Relaxed crystal structures

CsGaI3 (Pm-3m), relaxed in r2SCAN+rVV10:
{"group": "Pm-3m", "cell": {"a": 5.8}, "sites": [["Cs", "1a", 0, 0, 0], ["Ga", "1b", 0.5, 0.5, 0.5], ["I", "3c", 0, 0.5, 0.5]]}

CsHgI3 (P4/mbm), relaxed in r2SCAN+rVV10:
{"group": "P4/mbm", "cell": {"a": 8.433, "c": 6.119}, "sites": [["Cs", "2a", 0, 0, 0], ["Hg", "2c", 0, 0.5, 0.5], ["I", "2d", 0, 0.5, 0], ["I", "4h", 0.2319, 0.7319, 0.5]]}

Cs4Sn3I12 (Im-3m), relaxed in r2SCAN+rVV10:
{"group": "Im-3m", "cell": {"a": 11.954}, "sites": [["Cs", "8c", 0.25, 0.25, 0.25], ["Sn", "6b", 0, 0.5, 0.5], ["I", "12d", 0.25, 0, 0.5], ["I", "12e", 0.251, 0, 0]]}

Cs2AgI7 (I4/mmm), relaxed in PBEsol:
{"group": "I4/mmm", "cell": {"a": 8.388, "c": 12.543}, "sites": [["Cs", "4d", 0, 0.5, 0.25], ["Ag", "2a", 0, 0, 0], ["I", "2b", 0, 0, 0.5], ["I", "8h", 0.2498, 0.2498, 0], ["I", "4e", 0, 0, 0.2135]]}

Cs4Au3I13 (Im-3), relaxed in PBEsol:
{"group": "Im-3", "cell": {"a": 11.932}, "sites": [["Cs", "8c", 0.25, 0.25, 0.25], ["Au", "6b", 0, 0.5, 0.5], ["I", "2a", 0, 0, 0], ["I", "12d", 0.2751, 0, 0], ["I", "12e", 0.2224, 0, 0.5]]}

Cs4Au3I13 (Im-3), relaxed in r2SCAN+rVV10:
{"group": "Im-3", "cell": {"a": 12.007}, "sites": [["Cs", "8c", 0.25, 0.25, 0.25], ["Au", "6b", 0, 0.5, 0.5], ["I", "2a", 0, 0, 0], ["I", "12d", 0.2758, 0, 0], ["I", "12e", 0.2216, 0, 0.5]]}
